Relaxed structures from a DFT study of interstitial H in HfSiO4 (I41/amd)

They can include metastable forms and reference structures, such as a clean host or a free molecule. Learned potentials proposed many of the starting structures, and made any amorphous part.

A periodic cell (HHf30O120Si30, charge +1), relaxed in HSE06:
181
Lattice="9.8859 3.2953 8.9375 3.2953 -9.8859 -8.9375 -3.2953 9.8859 -8.9375" pbc="T T T"
O 0.009 1.214 -15.969
Si 0 0 -14.894
O 1.209 -3.296 -14.481
O 1.214 -0.006 -13.818
Hf 3.292 -0.039 -13.387
Si -0.003 3.296 -13.407
O 3.297 -2.1 -12.986
O 3.283 2.074 -12.994
O 0.004 2.083 -12.333
O -0.001 4.509 -12.333
Si 3.294 -3.312 -11.91
Si 3.292 3.314 -11.936
O 2.082 -0.013 -11.501
O 4.504 -0.004 -11.504
O -2.083 6.6 -11.506
O 2.083 3.314 -10.856
O 4.504 3.312 -10.86
O 2.081 -3.303 -10.837
O 4.507 -3.305 -10.833
Si 3.301 -6.592 -10.427
Si 3.294 -0.004 -10.424
Hf 0.007 3.29 -10.432
Hf 6.588 3.3 -10.432
O 6.57 -1.209 -10.02
O 0.007 1.213 -10.015
O 6.591 1.218 -10.018
O -0.007 5.373 -10.015
O 3.294 1.214 -9.356
O 3.304 -7.802 -9.349
O 3.298 -5.38 -9.349
O 3.297 -1.215 -9.347
O 3.292 5.378 -9.344
Hf 3.276 -3.297 -8.936
Si 0.003 0.002 -8.937
Si 6.587 0.006 -8.943
Hf 3.295 3.294 -8.942
Hf 9.881 3.296 -8.938
Si -0.002 6.584 -8.936
O 1.209 -3.292 -8.523
O 5.368 -3.31 -8.503
O 1.209 3.293 -8.532
O 5.376 3.298 -8.533
O 7.801 3.304 -8.526
O 1.213 -0.003 -7.859
O 5.38 0 -7.86
O 7.798 -0.012 -7.862
O -1.215 6.585 -7.861
O 1.211 6.581 -7.862
O 5.391 -6.582 -7.84
Hf 3.284 -6.593 -7.454
Si 6.606 -3.17 -7.513
Si 6.587 3.305 -7.454
Hf 3.293 0 -7.446
Si 0.003 3.285 -7.449
Hf 3.292 6.587 -7.44
O 3.296 -4.513 -7.038
O 3.305 -2.086 -7.03
O 3.297 2.08 -7.037
O 9.879 2.084 -7.033
O 3.296 4.503 -7.035
H 7.875 -4.64 -6.58
O 6.897 -4.515 -6.503
O 0.006 2.076 -6.371
O 6.59 2.092 -6.377
O 0.001 4.497 -6.373
O 6.586 4.514 -6.375
O -0.001 8.645 -6.366
O 6.562 -2.086 -6.341
Hf 6.564 -6.726 -5.952
Si 3.312 -3.302 -5.96
Hf 0.004 -0.001 -5.954
Hf 6.587 0.035 -5.957
Si 3.299 3.291 -5.959
Hf -0.003 6.57 -5.957
Hf 6.59 6.595 -5.961
O 8.677 6.59 -5.551
O 4.511 -6.585 -5.545
O 2.085 -0.005 -5.542
O 4.512 0.004 -5.543
O 8.668 -0.005 -5.544
O 2.081 6.582 -5.544
O 4.509 6.59 -5.544
O 2.108 -3.291 -4.874
O 4.559 -3.345 -4.918
O 8.663 -3.257 -4.871
O 2.087 3.29 -4.881
O 4.51 3.293 -4.88
O 8.673 3.299 -4.881
O 2.077 9.885 -4.88
Si 3.299 -0.004 -4.468
Si 9.883 0 -4.468
Hf 0.011 3.287 -4.47
Hf 6.591 3.311 -4.468
Si 3.295 6.587 -4.473
Hf 6.598 -3.244 -4.389
O 6.585 -5.374 -4.106
O 0 1.21 -4.055
O 6.592 1.227 -4.055
O -0.002 5.365 -4.052
O 6.598 5.385 -4.06
O 6.6 7.809 -4.059
O 6.585 -1.193 -4.036
O 9.875 -5.368 -3.401
O 3.314 -1.222 -3.397
O 9.886 -1.213 -3.392
O 3.295 1.207 -3.389
O 9.88 1.212 -3.391
O 3.296 5.377 -3.392
O 3.292 7.801 -3.397
Hf 3.285 -3.302 -2.973
Hf 9.901 -3.291 -2.966
Si 6.588 0.027 -2.967
Hf 3.299 3.289 -2.979
Hf 9.883 3.294 -2.978
Si 6.599 6.596 -2.987
Hf 3.294 9.892 -2.982
O 5.383 -3.287 -2.559
O 7.798 -3.287 -2.552
O 11.973 -3.3 -2.565
O 1.219 3.297 -2.564
O 5.378 3.303 -2.558
O 7.802 3.31 -2.56
O 5.377 9.886 -2.568
O 1.211 -0.006 -1.904
O 5.376 0.018 -1.894
O 7.801 0.01 -1.897
O 5.384 6.591 -1.915
O 7.807 6.594 -1.903
Si 6.588 -3.292 -1.468
Hf 3.292 -0.004 -1.49
Hf 9.882 0.004 -1.489
Si 6.591 3.306 -1.484
Hf 3.297 6.595 -1.524
Si 6.589 9.893 -1.493
O 9.883 -4.502 -1.079
O 3.295 -2.089 -1.077
O 9.886 -2.08 -1.076
O 3.282 2.084 -1.074
O 9.883 2.083 -1.074
O 3.313 4.52 -1.056
O 6.586 -2.077 -0.404
O 6.599 2.089 -0.41
O 6.585 4.515 -0.397
O 6.6 8.679 -0.42
O 6.584 11.101 -0.413
Si 9.881 -3.292 0.001
Hf 6.59 0 0.005
Si 3.299 3.293 0.002
Hf 6.604 6.609 -0.021
O 2.08 -0.018 0.415
O 4.506 -0.013 0.417
O 8.67 0.001 0.417
O 8.662 6.566 0.428
O 4.517 6.704 0.373
O 8.67 -3.291 1.076
O 11.096 -3.295 1.074
O 4.51 3.25 1.083
O 8.674 3.306 1.076
Si 3.292 -0.046 1.484
Si 9.883 0.002 1.491
Hf 6.604 3.27 1.486
Hf 6.592 9.895 1.488
O 6.588 -1.215 1.908
O 6.586 1.209 1.907
O 6.431 5.382 1.937
O 6.611 7.807 1.899
O 9.892 -1.209 2.567
O 3.286 1.165 2.572
O 9.885 1.214 2.567
Si 6.588 -0.006 2.984
Si 6.589 6.619 2.992
O 5.355 3.294 3.395
O 7.788 3.308 3.382
O 7.802 0 4.057
O 7.805 6.578 4.051
Hf 9.889 0.003 4.465
Si 6.58 3.302 4.465
O 9.88 2.083 4.881
O 6.587 2.089 5.539
Si 9.883 3.294 5.959
O 8.67 3.301 7.033

A periodic cell (HHf30O120Si30, charge -1), relaxed in HSE06:
181
Lattice="9.8859 3.2953 8.9375 3.2953 -9.8859 -8.9375 -3.2953 9.8859 -8.9375" pbc="T T T"
O -0.024 1.219 -15.965
Si 0.002 0.004 -14.892
O 1.214 -3.302 -14.454
O 1.195 0.019 -13.797
Hf 3.295 -0.008 -13.412
Si 0.001 3.299 -13.4
O 3.289 2.077 -13.004
O 3.296 -2.093 -12.934
O -0.008 2.094 -12.324
O 0.007 4.512 -12.319
Si 3.294 -3.312 -11.89
Hf 0.003 0.024 -11.91
Si 3.294 3.29 -11.923
O 2.078 0.007 -11.488
O 4.516 0.005 -11.489
O -2.1 6.575 -11.522
O 2.079 -3.317 -10.818
O 4.51 -3.318 -10.818
O 2.085 3.3 -10.839
O 4.509 3.278 -10.847
Si 3.291 -6.59 -10.427
Si 3.297 -0.001 -10.426
Hf 6.593 3.293 -10.427
Hf 0.002 3.383 -10.401
O 6.597 -1.216 -10.008
O -0.005 1.245 -10.008
O 6.596 1.213 -10.011
O 0.001 5.468 -9.975
O 3.276 -7.801 -9.354
O 3.297 -1.216 -9.352
O 3.32 5.371 -9.358
O 3.295 -5.382 -9.347
O 3.298 1.212 -9.347
Hf 3.295 -3.299 -8.927
Si -0.003 0.026 -8.944
Si 6.599 -0.001 -8.937
Hf 3.298 3.299 -8.94
Si 0.001 6.784 -8.88
O 1.208 -3.29 -8.518
O 5.379 -3.301 -8.515
O 1.216 3.315 -8.515
O 5.382 3.294 -8.527
O 7.807 3.291 -8.525
H 0 8.238 -8.193
O 5.375 -6.611 -7.87
O 1.212 0.005 -7.871
O 5.382 -0.006 -7.868
O 7.809 0.003 -7.859
O -1.239 6.471 -7.828
O 1.24 6.472 -7.828
Hf 3.296 0.003 -7.458
Si 6.595 3.294 -7.451
Hf 3.293 -6.595 -7.446
Si 6.594 -3.322 -7.441
Si 0.001 3.305 -7.441
Hf 3.275 6.583 -7.442
O 3.293 -4.508 -7.038
O 3.294 -2.08 -7.034
O 3.296 2.086 -7.039
O 9.921 2.086 -7.031
O 3.315 4.505 -7.032
O 6.596 -4.542 -6.377
O 6.598 -2.1 -6.375
O 0.001 2.076 -6.382
O 6.59 2.081 -6.376
O 6.59 4.507 -6.374
O 0 4.482 -6.331
O -0.001 8.665 -6.201
Hf 6.589 -6.679 -5.984
Si 3.293 -3.296 -5.959
Hf 6.598 -0.009 -5.967
Si 3.3 3.294 -5.959
Hf 6.588 6.592 -5.958
Hf 0 6.567 -5.928
O 2.081 0.022 -5.567
O 4.512 0.021 -5.568
O 4.506 -6.597 -5.546
O 8.676 0.006 -5.54
O 2.084 6.582 -5.519
O 4.509 6.594 -5.538
O 8.672 6.607 -5.539
O 2.075 -3.301 -4.896
O 4.513 -3.303 -4.898
O 8.673 -3.304 -4.878
O 2.087 3.296 -4.883
O 4.512 3.295 -4.883
O 8.666 3.289 -4.888
O 2.1 9.901 -4.863
Hf 6.587 -3.32 -4.475
Si 3.297 0.016 -4.496
Si 9.881 0.006 -4.455
Hf -0.001 3.287 -4.468
Hf 6.595 3.293 -4.471
Si 3.302 6.593 -4.458
O 6.599 -5.39 -4.061
O 6.595 -1.219 -4.069
O -0.009 1.21 -4.065
O 6.599 1.21 -4.064
O 6.598 5.378 -4.053
O 6.583 7.801 -4.056
O -0.001 5.365 -4.033
O 3.295 -1.203 -3.451
O 9.879 -5.379 -3.395
O 9.878 -1.211 -3.383
O 3.296 1.225 -3.414
O 9.882 1.218 -3.379
O 3.305 5.38 -3.383
O 3.3 7.803 -3.381
Hf 3.296 -3.289 -2.973
Hf 9.882 -3.294 -2.977
Si 6.596 -0.007 -2.993
Hf 3.296 3.302 -2.98
Si 6.595 6.591 -2.976
Hf 3.294 9.887 -2.98
O 5.395 -3.315 -2.588
O 7.811 -3.29 -2.56
O 11.964 -3.296 -2.564
O 1.209 3.294 -2.565
O 5.382 3.299 -2.568
O 7.804 3.303 -2.57
O 5.372 9.897 -2.561
O 1.212 0.007 -1.929
O 5.377 0.006 -1.931
O 7.8 -0.007 -1.908
O 5.381 6.584 -1.902
O 7.805 6.608 -1.897
Si 6.589 -3.301 -1.493
Hf 3.295 0.023 -1.519
Hf 9.879 0.008 -1.481
Si 6.595 3.302 -1.493
Hf 3.298 6.589 -1.478
Si 6.591 9.882 -1.49
O 3.296 -2.076 -1.247
O 9.887 -4.508 -1.074
O 9.887 -2.081 -1.071
O 3.295 2.107 -1.117
O 9.879 2.099 -1.073
O 3.295 4.514 -1.066
O 6.556 -2.087 -0.417
O 6.609 2.09 -0.42
O 6.59 4.513 -0.416
O 6.565 8.669 -0.417
O 6.623 11.096 -0.414
Si 9.882 -3.295 0.003
Hf 0.021 0.006 -0.006
Hf 6.568 0.007 -0.01
Si 3.294 3.285 -0.007
Hf 6.591 6.596 0.003
O 8.668 -0.004 0.412
O 2.056 0.118 0.38
O 4.534 0.119 0.38
O 4.508 6.578 0.414
O 8.672 6.61 0.425
O 8.67 -3.292 1.077
O 11.095 -3.295 1.08
O 4.509 3.275 1.065
O 8.673 3.307 1.075
Si 3.295 -0.194 1.432
Si 9.878 0 1.489
Hf 6.59 3.289 1.486
Hf 6.613 9.878 1.499
O 6.558 -1.211 1.903
O 6.616 1.216 1.907
O 6.591 5.372 1.905
O 6.573 7.795 1.909
O 3.295 1.122 2.527
O 9.881 -1.214 2.563
O 9.879 1.215 2.561
Si 6.59 0.003 2.98
Hf 9.883 3.296 2.968
Si 6.587 6.583 2.982
O 5.376 3.277 3.387
O 7.801 3.301 3.392
O 7.809 -0.012 4.051
O 7.8 6.586 4.058
Hf 9.887 -0.002 4.469
Si 6.586 3.294 4.466
O 9.881 2.082 4.871
O 6.598 2.085 5.545
Si 9.879 3.292 5.947
O 8.672 3.291 7.028

A periodic cell (HHf30O120Si30, charge +1), relaxed in DD-r2SCAN (26.9% exact exchange):
181
Lattice="9.8282 3.2761 8.9057 3.2761 -9.8282 -8.9057 -3.2761 9.8282 -8.9057" pbc="T T T"
O 0.009 1.21 -15.908
Si 0 0.001 -14.841
O 1.203 -3.276 -14.426
O 1.209 -0.005 -13.773
Si -0.005 3.278 -13.359
Hf 3.273 -0.037 -13.34
O 3.277 -2.085 -12.935
O 3.263 2.062 -12.944
O 0.003 2.07 -12.293
O -0.002 4.485 -12.293
Si 3.275 -3.292 -11.868
Si 3.273 3.295 -11.893
O 2.068 -0.012 -11.456
O 4.479 -0.003 -11.459
O -2.07 6.562 -11.461
O 2.066 -3.283 -10.802
O 4.482 -3.285 -10.799
O 2.069 3.296 -10.822
O 4.48 3.293 -10.825
Si 3.282 -6.553 -10.39
Si 3.275 -0.003 -10.387
Hf 0.007 3.272 -10.394
Hf 6.549 3.282 -10.395
O 6.531 -1.204 -9.979
O 0.007 1.208 -9.975
O 6.553 1.213 -9.978
O -0.007 5.341 -9.975
O 3.285 -7.758 -9.319
O 3.279 -5.347 -9.32
O 3.278 -1.209 -9.318
O 3.274 1.209 -9.326
O 3.273 5.345 -9.315
Hf 3.256 -3.277 -8.905
Si 0.004 0.002 -8.906
Si 6.548 0.007 -8.911
Hf 3.276 3.275 -8.91
Si -0.002 6.547 -8.905
O 1.203 -3.272 -8.489
O 5.334 -3.291 -8.468
O 1.204 3.274 -8.498
O 5.343 3.279 -8.498
O 7.757 3.285 -8.492
O 5.357 -6.541 -7.815
O 1.208 -0.003 -7.835
O 5.347 0 -7.836
O 7.754 -0.012 -7.838
O -1.21 6.548 -7.837
O 1.205 6.543 -7.838
Si 6.566 -3.153 -7.484
Hf 3.264 -6.554 -7.427
Hf 3.274 0 -7.42
Si 0.003 3.267 -7.422
Si 6.548 3.287 -7.427
Hf 3.272 6.549 -7.414
O 3.274 -4.487 -7.009
O 3.286 -2.071 -7.001
O 3.278 2.067 -7.008
O 9.821 2.071 -7.004
O 3.277 4.48 -7.006
H 7.82 -4.618 -6.547
O 6.849 -4.49 -6.479
O 0.007 2.062 -6.352
O 6.552 2.078 -6.359
O 0.001 4.473 -6.354
O 6.547 4.49 -6.356
O 6.524 -2.072 -6.321
O -0.001 8.593 -6.347
Hf 6.524 -6.683 -5.931
Si 3.291 -3.282 -5.939
Hf 0.003 -0.001 -5.933
Hf 6.549 0.034 -5.935
Si 3.28 3.273 -5.938
Hf -0.003 6.532 -5.935
Hf 6.551 6.557 -5.94
O 4.485 -6.544 -5.521
O 2.071 -0.005 -5.518
O 4.487 0.005 -5.52
O 8.615 -0.005 -5.52
O 2.067 6.544 -5.521
O 4.484 6.552 -5.52
O 8.623 6.552 -5.527
O 2.093 -3.271 -4.861
O 4.533 -3.327 -4.905
O 8.611 -3.241 -4.861
O 2.074 3.272 -4.867
O 4.485 3.274 -4.866
O 8.62 3.28 -4.868
O 2.063 9.828 -4.867
Si 3.279 -0.003 -4.452
Si 9.825 0.001 -4.452
Hf 0.011 3.268 -4.453
Hf 6.553 3.292 -4.452
Si 3.275 6.549 -4.457
Hf 6.559 -3.225 -4.375
O 6.547 -5.34 -4.087
O 6.546 -1.186 -4.018
O 0 1.205 -4.037
O 6.553 1.223 -4.037
O -0.002 5.333 -4.033
O 6.559 5.352 -4.042
O 6.561 7.766 -4.04
O 9.817 -5.334 -3.393
O 3.296 -1.217 -3.39
O 9.828 -1.208 -3.384
O 3.275 1.202 -3.381
O 9.822 1.207 -3.383
O 3.277 5.345 -3.383
O 3.273 7.758 -3.388
Hf 3.266 -3.282 -2.962
Hf 9.842 -3.271 -2.955
Si 6.549 0.028 -2.957
Hf 3.28 3.271 -2.969
Hf 9.825 3.275 -2.967
Si 6.56 6.559 -2.975
Hf 3.275 9.835 -2.972
O 11.902 -3.28 -2.551
O 1.213 3.279 -2.551
O 5.343 9.828 -2.554
O 5.349 -3.268 -2.546
O 7.754 -3.268 -2.539
O 5.345 3.284 -2.545
O 7.758 3.291 -2.547
O 1.206 -0.006 -1.902
O 5.343 0.019 -1.892
O 7.757 0.011 -1.894
O 5.351 6.553 -1.911
O 7.763 6.556 -1.9
Si 6.549 -3.272 -1.464
Hf 3.273 -0.003 -1.485
Hf 9.824 0.005 -1.484
Si 6.553 3.287 -1.479
Hf 3.277 6.557 -1.518
Si 6.55 9.836 -1.488
O 9.825 -4.477 -1.071
O 3.276 -2.075 -1.069
O 9.828 -2.066 -1.068
O 3.263 2.071 -1.065
O 9.825 2.07 -1.066
O 3.293 4.496 -1.049
O 6.547 -2.063 -0.408
O 6.56 2.076 -0.412
O 6.546 4.491 -0.4
O 6.561 8.627 -0.422
O 6.545 11.039 -0.415
Hf 13.099 -6.551 -0.001
Si 9.823 -3.273 0.001
Hf 6.551 0.001 0.005
Si 3.279 3.275 0.003
Hf 6.565 6.571 -0.02
O 2.065 -0.018 0.417
O 4.481 -0.012 0.42
O 8.617 0.001 0.42
O 8.611 6.529 0.43
O 4.491 6.661 0.379
O 8.617 -3.271 1.068
O 11.032 -3.275 1.066
O 4.485 3.235 1.076
O 8.622 3.287 1.068
Si 3.272 -0.045 1.479
Si 9.825 0.003 1.486
Hf 6.566 3.253 1.48
Hf 6.554 9.838 1.483
O 6.549 -1.209 1.905
O 6.547 1.205 1.905
O 6.401 5.35 1.932
O 6.572 7.764 1.896
O 9.834 -1.203 2.554
O 3.267 1.161 2.558
O 9.827 1.209 2.554
Si 6.55 -0.005 2.973
Si 6.553 6.58 2.981
O 5.322 3.279 3.386
O 7.744 3.29 3.373
O 7.758 0.001 4.038
O 7.762 6.541 4.033
Hf 9.831 0.004 4.449
Si 6.541 3.284 4.449
O 9.821 2.07 4.867
O 6.547 2.076 5.515
Si 9.825 3.275 5.938
O 8.617 3.282 7.004

A periodic cell (HHf30O120Si30, charge -1), relaxed in DD-r2SCAN (26.9% exact exchange):
181
Lattice="9.8282 3.2761 8.9057 3.2761 -9.8282 -8.9057 -3.2761 9.8282 -8.9057" pbc="T T T"
O -0.026 1.214 -15.903
Si 0.002 0.005 -14.838
O 1.208 -3.282 -14.399
O 1.19 0.019 -13.751
Hf 3.275 -0.008 -13.364
Si 0.001 3.281 -13.351
O 3.269 2.064 -12.953
O 3.276 -2.078 -12.883
O -0.009 2.081 -12.284
O 0.006 4.488 -12.279
Hf 0.003 0.025 -11.867
Si 3.274 3.271 -11.88
Si 3.275 -3.292 -11.847
O -2.087 6.536 -11.477
O 2.064 0.008 -11.442
O 4.491 0.006 -11.444
O 2.065 -3.297 -10.783
O 4.485 -3.298 -10.783
O 2.071 3.281 -10.804
O 4.484 3.259 -10.811
Si 3.271 -6.551 -10.389
Si 3.277 0 -10.388
Hf 6.554 3.275 -10.389
Hf 0.001 3.363 -10.363
O 6.558 -1.21 -9.968
O -0.006 1.241 -9.968
O 6.557 1.208 -9.971
O 0 5.434 -9.934
O 3.256 -7.757 -9.324
O 3.275 -5.348 -9.317
O 3.277 -1.21 -9.322
O 3.278 1.207 -9.317
O 3.3 5.339 -9.328
Hf 3.275 -3.28 -8.895
Si -0.004 0.027 -8.912
Si 6.56 -0.001 -8.905
Hf 3.278 3.28 -8.907
Si 0 6.745 -8.848
O 1.202 -3.27 -8.483
O 5.345 -3.282 -8.479
O 1.21 3.296 -8.48
O 5.348 3.275 -8.492
O 7.763 3.271 -8.489
H -0.003 8.19 -8.163
O 5.341 -6.572 -7.846
O 1.206 0.006 -7.846
O 5.349 -0.006 -7.843
O 7.764 0.004 -7.835
O -1.233 6.432 -7.804
O 1.233 6.434 -7.804
Hf 3.274 -6.556 -7.419
Si 6.555 -3.303 -7.414
Hf 3.276 0.004 -7.431
Si 0.001 3.287 -7.414
Si 6.556 3.275 -7.423
Hf 3.256 6.545 -7.415
O 3.273 -4.483 -7.009
O 3.274 -2.066 -7.004
O 3.276 2.072 -7.009
O 9.863 2.073 -7.002
O 3.295 4.481 -7.002
O 6.557 -4.518 -6.358
O 6.559 -2.087 -6.355
O 0 2.063 -6.363
O 6.551 2.067 -6.357
O 6.551 4.483 -6.355
O 0 4.458 -6.311
O 0 8.615 -6.181
Hf 6.55 -6.64 -5.962
Si 3.274 -3.276 -5.938
Hf 6.558 -0.009 -5.945
Si 3.28 3.275 -5.936
Hf 0 6.528 -5.907
Hf 6.549 6.554 -5.936
O 4.481 -6.557 -5.522
O 2.066 0.022 -5.543
O 4.486 0.021 -5.543
O 8.623 0.007 -5.515
O 2.069 6.544 -5.495
O 4.484 6.556 -5.514
O 8.619 6.569 -5.514
O 2.06 -3.282 -4.882
O 4.487 -3.284 -4.884
O 8.62 -3.285 -4.863
O 2.072 3.277 -4.869
O 4.487 3.277 -4.869
O 8.614 3.269 -4.874
O 2.086 9.844 -4.849
Hf 6.548 -3.301 -4.458
Si 3.277 0.016 -4.479
Hf -0.001 3.269 -4.452
Hf 6.556 3.274 -4.454
Si 9.823 0.007 -4.438
Si 3.282 6.555 -4.441
O 6.556 -1.213 -4.05
O 6.56 -5.357 -4.041
O -0.01 1.205 -4.045
O 6.56 1.204 -4.045
O -0.001 5.333 -4.015
O 6.559 5.345 -4.034
O 6.544 7.757 -4.036
O 9.82 -5.345 -3.386
O 3.275 -1.198 -3.443
O 9.82 -1.204 -3.375
O 3.276 1.219 -3.405
O 9.824 1.213 -3.37
O 3.285 5.347 -3.375
O 3.28 7.759 -3.372
Hf 3.276 -3.268 -2.962
Hf 9.824 -3.274 -2.965
Si 6.556 -0.007 -2.982
Hf 3.277 3.283 -2.968
Si 6.556 6.553 -2.965
Hf 3.275 9.83 -2.968
O 5.362 -3.296 -2.575
O 11.892 -3.276 -2.551
O 1.203 3.275 -2.551
O 5.348 3.28 -2.555
O 7.759 3.285 -2.557
O 7.766 -3.269 -2.546
O 5.339 9.841 -2.547
O 1.206 0.008 -1.925
O 5.343 0.006 -1.927
O 7.756 -0.007 -1.905
O 5.347 6.546 -1.899
O 7.761 6.57 -1.894
Si 6.549 -3.281 -1.487
Hf 3.275 0.024 -1.513
Hf 9.821 0.009 -1.475
Si 6.556 3.283 -1.487
Hf 3.279 6.551 -1.473
Si 6.553 9.825 -1.484
O 3.278 -2.062 -1.239
O 9.828 -4.483 -1.065
O 9.829 -2.067 -1.063
O 3.275 2.094 -1.109
O 9.82 2.087 -1.065
O 3.275 4.489 -1.057
O 6.516 -2.073 -0.418
O 6.57 2.076 -0.422
O 6.551 4.489 -0.418
O 6.525 8.617 -0.419
O 6.585 11.033 -0.416
Si 9.824 -3.275 0.003
Hf 0.019 0.007 -0.005
Hf 6.53 0.007 -0.009
Si 3.274 3.265 -0.006
Hf 6.552 6.558 0.004
O 8.615 -0.004 0.415
O 2.042 0.12 0.384
O 4.508 0.118 0.384
O 4.483 6.54 0.418
O 8.619 6.572 0.428
O 8.617 -3.271 1.069
O 11.031 -3.275 1.072
O 4.484 3.256 1.058
O 8.62 3.288 1.068
Si 3.275 -0.193 1.428
Si 9.819 0.001 1.485
Hf 6.551 3.271 1.482
Hf 6.573 9.821 1.495
O 6.518 -1.205 1.901
O 6.578 1.211 1.905
O 6.552 5.339 1.903
O 6.533 7.752 1.908
O 3.275 1.118 2.514
O 9.821 1.21 2.548
O 9.823 -1.208 2.551
Si 6.551 0.003 2.97
Hf 9.825 3.277 2.958
Si 6.548 6.545 2.973
O 5.343 3.258 3.379
O 7.756 3.283 3.385
O 7.765 -0.012 4.033
O 7.755 6.548 4.04
Hf 9.829 -0.001 4.454
Si 6.547 3.275 4.451
O 9.823 2.069 4.858
O 6.559 2.071 5.522
Si 9.821 3.273 5.927
O 8.619 3.272 6.999

A periodic cell (HHf30O120Si30, charge +1), relaxed in r2SCAN:
181
Lattice="9.8719 3.2906 8.956 3.2906 -9.8719 -8.956 -3.2906 9.8719 -8.956" pbc="T T T"
O 0.009 1.217 -16
Si 0 0.001 -14.924
O 1.211 -3.29 -14.509
O 1.216 -0.006 -13.849
Hf 3.287 -0.037 -13.415
Si -0.005 3.293 -13.434
O 3.292 -2.092 -13.01
O 3.277 2.068 -13.019
O 0.004 2.077 -12.361
O -0.002 4.507 -12.36
Si 3.288 3.31 -11.96
Si 3.289 -3.306 -11.935
O 2.075 -0.013 -11.523
O 4.501 -0.003 -11.526
O -2.077 6.592 -11.528
O 2.074 -3.297 -10.861
O 4.504 -3.3 -10.858
O 2.076 3.31 -10.881
O 4.502 3.307 -10.884
Hf 0.007 3.286 -10.453
Hf 6.578 3.296 -10.454
Si 3.297 -6.582 -10.449
Si 3.289 -0.003 -10.446
O 6.56 -1.21 -10.039
O 0.007 1.216 -10.034
O 6.582 1.221 -10.036
O -0.008 5.362 -10.034
O 3.299 -7.795 -9.37
O 3.293 -5.368 -9.371
O 3.293 -1.216 -9.368
O 3.288 1.217 -9.377
O 3.287 5.367 -9.366
Hf 3.27 -3.291 -8.955
Si 0.003 0.002 -8.956
Si 6.578 0.006 -8.962
Hf 3.29 3.29 -8.96
Si -0.002 6.576 -8.955
O 1.21 -3.286 -8.539
O 5.355 -3.307 -8.517
O 1.211 3.289 -8.548
O 5.364 3.294 -8.548
O 7.794 3.3 -8.542
O 5.379 -6.57 -7.858
O 1.215 -0.003 -7.877
O 5.368 0.001 -7.878
O 7.791 -0.012 -7.881
O -1.217 6.577 -7.88
O 1.213 6.572 -7.88
Hf 3.278 -6.583 -7.469
Si 6.595 -3.166 -7.527
Hf 3.289 0 -7.462
Si 0.003 3.281 -7.464
Si 6.577 3.301 -7.469
Hf 3.287 6.578 -7.456
O 3.287 -4.509 -7.051
O 3.299 -2.078 -7.043
O 3.292 2.074 -7.049
O 9.865 2.078 -7.045
O 3.292 4.502 -7.047
H 7.863 -4.638 -6.586
O 6.881 -4.511 -6.513
O 6.553 -2.078 -6.356
O 0.007 2.07 -6.386
O 6.581 2.085 -6.393
O 0.001 4.495 -6.388
O 6.576 4.512 -6.39
O 0 8.63 -6.381
Hf 6.554 -6.714 -5.965
Si 3.306 -3.297 -5.972
Hf 0.003 -0.001 -5.966
Hf 6.578 0.034 -5.969
Si 3.294 3.287 -5.971
Hf -0.003 6.561 -5.969
Hf 6.58 6.586 -5.973
O 4.507 -6.572 -5.554
O 2.078 -0.005 -5.552
O 4.509 0.005 -5.553
O 8.652 -0.005 -5.553
O 2.074 6.573 -5.554
O 4.506 6.581 -5.553
O 8.66 6.581 -5.56
O 2.101 -3.285 -4.886
O 4.555 -3.342 -4.932
O 8.648 -3.252 -4.884
O 2.081 3.286 -4.893
O 4.507 3.289 -4.892
O 8.656 3.295 -4.893
O 2.07 9.872 -4.893
Si 3.294 -0.003 -4.477
Si 9.868 0.001 -4.477
Hf 0.011 3.283 -4.479
Hf 6.582 3.306 -4.477
Si 3.29 6.578 -4.482
Hf 6.588 -3.241 -4.401
O 6.577 -5.362 -4.111
O 0 1.213 -4.062
O 6.583 1.23 -4.062
O -0.003 5.355 -4.058
O 6.588 5.374 -4.066
O 6.591 7.803 -4.065
O 6.574 -1.194 -4.043
O 9.861 -5.356 -3.41
O 3.31 -1.224 -3.407
O 9.873 -1.215 -3.401
O 3.29 1.209 -3.398
O 9.865 1.215 -3.4
O 3.291 5.366 -3.4
O 3.287 7.794 -3.406
Hf 3.281 -3.296 -2.979
Hf 9.886 -3.285 -2.972
Si 6.578 0.028 -2.974
Hf 3.294 3.285 -2.985
Hf 9.869 3.29 -2.984
Si 6.589 6.588 -2.992
Hf 3.289 9.878 -2.988
O 5.37 -3.283 -2.563
O 7.791 -3.283 -2.556
O 11.952 -3.295 -2.568
O 1.22 3.294 -2.567
O 5.366 3.298 -2.562
O 7.795 3.306 -2.563
O 5.365 9.872 -2.571
O 1.213 -0.006 -1.911
O 5.364 0.019 -1.9
O 7.794 0.01 -1.903
O 5.372 6.583 -1.921
O 7.799 6.585 -1.909
Si 6.578 -3.287 -1.472
Hf 3.287 -0.003 -1.493
Hf 9.867 0.005 -1.492
Si 6.582 3.302 -1.487
Hf 3.292 6.586 -1.526
Si 6.579 9.88 -1.496
O 9.868 -4.499 -1.079
O 3.291 -2.082 -1.077
O 9.871 -2.073 -1.076
O 3.277 2.077 -1.074
O 9.868 2.077 -1.074
O 3.308 4.518 -1.056
O 6.576 -2.07 -0.408
O 6.59 2.083 -0.412
O 6.573 4.513 -0.4
O 6.591 8.664 -0.423
O 6.574 11.09 -0.416
Hf 13.157 -6.58 -0.001
Si 9.867 -3.287 0.001
Hf 6.581 0.001 0.005
Si 3.294 3.289 0.002
Hf 6.594 6.6 -0.02
O 2.072 -0.017 0.418
O 4.503 -0.011 0.42
O 8.654 0.001 0.42
O 8.646 6.557 0.432
O 4.513 6.692 0.378
O 8.653 -3.286 1.076
O 11.083 -3.29 1.074
O 4.507 3.246 1.083
O 8.658 3.303 1.076
Si 3.287 -0.045 1.487
Si 9.868 0.003 1.494
Hf 6.595 3.266 1.489
Hf 6.583 9.882 1.491
O 6.578 -1.217 1.914
O 6.577 1.211 1.913
O 6.425 5.371 1.943
O 6.602 7.801 1.904
O 9.878 -1.21 2.571
O 3.28 1.168 2.575
O 9.87 1.217 2.57
Si 6.579 -0.006 2.99
Si 6.582 6.61 2.998
O 5.344 3.29 3.404
O 7.78 3.304 3.391
O 7.795 0 4.063
O 7.799 6.57 4.057
Hf 9.875 0.004 4.474
Si 6.57 3.298 4.475
O 9.865 2.077 4.893
O 6.577 2.082 5.548
Si 9.869 3.29 5.972
O 8.653 3.297 7.046
